Relaxed point defects in YBi2Cu3O3Se3 (Pmmn)

Each is one defect in a periodic cell, named by the atoms that it adds and removes. Nearby atoms may have rearranged, and its site needn't be the most stable one. Unless it was free, the lattice is the bulk crystal's, which may come from another functional.

One interstitial H atom (Bi12Cu18HO18Se18Y6, charge +1), loosely relaxed in r2SCAN:
73
Lattice="0 -3.8937 -8.9194 0 -11.6812 0 -11.7141 0 0" pbc="T T T"
O -10.601 -14.571 -8.771
O -6.813 -14.633 -8.797
O -6.894 -10.766 -8.843
O -8.793 -8.761 -8.808
O -10.705 -6.792 -8.816
O -6.829 -6.842 -8.833
O -8.758 -12.742 -8.682
O -8.724 -4.894 -8.738
Bi -0.921 -14.526 -7.791
Bi -1.028 -10.692 -7.788
Bi -4.786 -14.625 -7.696
Bi -4.864 -10.728 -7.72
Bi -4.834 -6.829 -7.712
Bi -1.014 -6.783 -7.728
Y -8.847 -10.703 -7.645
Y -8.763 -6.847 -7.591
Y -8.663 -14.739 -7.414
Se -2.954 -8.801 -6.065
Se -6.846 -12.692 -5.999
Se -10.689 -12.64 -6.037
Se -2.913 -12.647 -6.018
Se -10.724 -8.785 -6.047
Se -6.882 -8.827 -6.047
Se -10.667 -4.857 -6.014
Se -6.818 -4.936 -5.969
Se -2.891 -4.889 -5.967
Cu -0.921 -4.555 -4.579
Cu -4.87 -12.672 -4.458
Cu -0.943 -12.654 -4.489
Cu -2.948 -10.717 -4.457
Cu -8.793 -8.775 -4.468
Cu -4.91 -8.819 -4.474
Cu -1.036 -8.759 -4.528
Cu -3.101 -6.889 -4.528
Cu -10.66 -6.81 -4.522
Cu -8.761 -12.624 -4.436
Cu -6.846 -10.753 -4.404
Cu -10.719 -10.723 -4.439
Cu -6.805 -6.928 -4.438
Cu -8.755 -4.843 -4.425
Cu -4.834 -4.832 -4.42
Cu -10.653 -2.855 -4.428
Cu -6.797 -2.947 -4.407
Cu -2.925 -2.865 -4.432
Se -1.042 -6.753 -3.007
Se -8.787 -10.695 -2.863
Se -4.852 -10.726 -2.855
Se -1.015 -10.681 -2.89
Se -8.786 -6.82 -2.896
Se -4.864 -6.846 -2.853
Se -8.755 -2.911 -2.857
Se -4.822 -2.927 -2.837
Se -0.98 -2.872 -2.837
Bi -11.027 -8.465 -1.621
Y -3.008 -8.778 -1.29
Y -2.955 -4.845 -1.258
Y -2.911 -0.967 -1.253
Bi -6.842 -8.834 -1.17
Bi -6.878 -4.886 -1.157
Bi -10.684 -4.757 -1.185
Bi -6.849 -0.988 -1.14
Bi -10.613 -0.871 -1.114
O -1.026 -8.732 -0.161
O -2.929 -10.704 -0.096
O -2.948 -6.812 -0.123
O -0.989 -4.844 -0.081
O -2.921 -2.91 -0.077
O -0.949 -0.931 -0.053
H -9.55 -9.384 -0.029
O -4.882 -8.784 -0.035
O -10.751 -6.811 -0.032
O -4.886 -4.88 -0.04
O -4.852 -0.99 -0.03

One interstitial H atom (Bi12Cu18HO18Se18Y6, charge -1), relaxed in r2SCAN:
73
Lattice="0 -3.8937 -8.9194 0 -11.6812 0 -11.7141 0 0" pbc="T T T"
O -6.858 -10.702 -8.872
O -6.85 -6.835 -8.872
O -10.714 -14.568 -8.795
O -6.834 -14.593 -8.839
O -8.768 -12.645 -8.784
O -10.717 -10.723 -8.833
O -8.789 -8.768 -8.799
O -10.747 -6.817 -8.819
O -8.779 -4.861 -8.757
Bi -4.852 -10.703 -7.759
Bi -4.832 -14.616 -7.749
Bi -1.012 -14.616 -7.726
Bi -1.022 -10.704 -7.743
Bi -4.856 -6.81 -7.745
Bi -1.046 -6.804 -7.74
Y -8.779 -10.705 -7.614
Y -8.78 -6.828 -7.615
Y -8.756 -14.599 -7.546
Se -6.677 -5.07 -6.167
Se -6.787 -12.537 -6.087
Se -10.797 -4.924 -6.054
Se -2.929 -12.658 -6.019
Se -10.716 -12.647 -6.009
Se -10.71 -8.783 -6.038
Se -6.869 -8.787 -6.044
Se -2.933 -8.776 -6.014
Se -2.926 -4.873 -6.024
H -8.482 -3.126 -5.38
Cu -8.762 -4.707 -4.697
Cu -6.913 -2.907 -4.646
Cu -8.77 -12.688 -4.484
Cu -4.873 -12.625 -4.454
Cu -1.003 -12.626 -4.453
Cu -4.876 -8.761 -4.464
Cu -1 -8.756 -4.462
Cu -8.788 -8.737 -4.453
Cu -10.767 -6.852 -4.459
Cu -2.919 -6.814 -4.452
Cu -4.886 -4.873 -4.456
Cu -10.718 -10.713 -4.439
Cu -6.811 -10.709 -4.406
Cu -2.918 -10.712 -4.442
Cu -6.798 -6.859 -4.44
Cu -1.008 -4.872 -4.428
Cu -10.772 -2.931 -4.41
Cu -2.97 -2.926 -4.432
Se -8.779 -6.702 -2.992
Se -8.772 -10.695 -2.89
Se -4.825 -10.7 -2.855
Se -0.993 -10.696 -2.863
Se -4.826 -6.832 -2.871
Se -1.006 -6.824 -2.863
Se -4.96 -2.92 -2.944
Se -1.042 -2.91 -2.878
Se -8.89 -2.836 -2.687
Y -2.922 -8.763 -1.286
Y -2.929 -4.873 -1.287
Y -2.918 -0.975 -1.292
Bi -6.888 -8.766 -1.16
Bi -10.678 -4.852 -1.173
Bi -6.886 -4.861 -1.204
Bi -10.647 -0.99 -1.159
Bi -6.906 -0.983 -1.173
Bi -10.676 -8.779 -1.133
O -2.912 -2.92 -0.161
O -2.929 -10.707 -0.106
O -4.871 -8.755 -0.071
O -0.981 -8.765 -0.066
O -2.915 -6.822 -0.117
O -4.877 -4.881 -0.117
O -0.993 -4.88 -0.066
O -4.855 -0.983 -0.087
O -1.006 -0.965 -0.045

One interstitial H atom (Bi12Cu18HO18Se18Y6, atomic moments summing to 0.8 μB), loosely relaxed in r2SCAN:
73
Lattice="0 -3.8937 -8.9194 0 -11.6812 0 -11.7141 0 0" pbc="T T T"
O -6.848 -10.71 -8.861
O -6.84 -6.827 -8.859
O -10.717 -14.585 -8.824
O -6.842 -14.594 -8.837
O -8.777 -12.649 -8.798
O -10.722 -10.715 -8.845
O -8.785 -8.769 -8.806
O -10.741 -6.814 -8.835
O -8.78 -4.861 -8.768
Bi -4.823 -14.605 -7.744
Bi -1.021 -14.604 -7.737
Bi -4.83 -10.699 -7.747
Bi -1.027 -10.705 -7.745
Bi -4.829 -6.822 -7.746
Bi -1.044 -6.821 -7.749
Y -8.777 -14.594 -7.589
Y -8.786 -10.704 -7.62
Y -8.785 -6.832 -7.63
Se -6.827 -12.588 -6.052
Se -6.863 -8.788 -6.053
Se -6.723 -5.024 -6.102
Se -10.709 -12.662 -6.015
Se -2.93 -12.658 -6.025
Se -10.711 -8.781 -6.047
Se -2.931 -8.768 -6.026
Se -10.761 -4.904 -6.042
Se -2.922 -4.875 -6.032
H -8.469 -3.18 -5.334
Cu -8.764 -4.684 -4.608
Cu -6.952 -2.907 -4.586
Cu -8.785 -12.66 -4.455
Cu -4.864 -12.612 -4.462
Cu -1.003 -12.628 -4.456
Cu -4.87 -8.762 -4.466
Cu -0.994 -8.758 -4.466
Cu -8.784 -8.742 -4.462
Cu -10.774 -6.856 -4.464
Cu -2.921 -6.82 -4.454
Cu -4.852 -4.888 -4.451
Cu -10.727 -10.709 -4.445
Cu -6.811 -10.698 -4.418
Cu -2.92 -10.705 -4.45
Cu -6.78 -6.882 -4.443
Cu -1.008 -4.872 -4.445
Cu -10.766 -2.921 -4.422
Cu -2.957 -2.924 -4.439
Se -8.78 -6.715 -3.005
Se -8.777 -10.687 -2.894
Se -4.829 -10.698 -2.859
Se -0.996 -10.699 -2.868
Se -4.827 -6.831 -2.862
Se -1.006 -6.819 -2.867
Se -4.937 -2.918 -2.949
Se -1.034 -2.914 -2.878
Se -8.857 -2.854 -2.727
Y -2.922 -8.761 -1.293
Y -2.924 -4.881 -1.297
Y -2.923 -0.967 -1.294
Bi -10.692 -8.77 -1.152
Bi -6.883 -8.766 -1.168
Bi -10.686 -4.865 -1.17
Bi -6.891 -4.869 -1.192
Bi -10.68 -0.967 -1.15
Bi -6.893 -0.972 -1.166
O -2.93 -2.922 -0.151
O -2.931 -10.705 -0.105
O -4.875 -8.757 -0.07
O -0.981 -8.762 -0.069
O -2.926 -6.82 -0.112
O -4.871 -4.873 -0.097
O -0.991 -4.875 -0.074
O -4.864 -0.976 -0.077
O -0.995 -0.968 -0.059
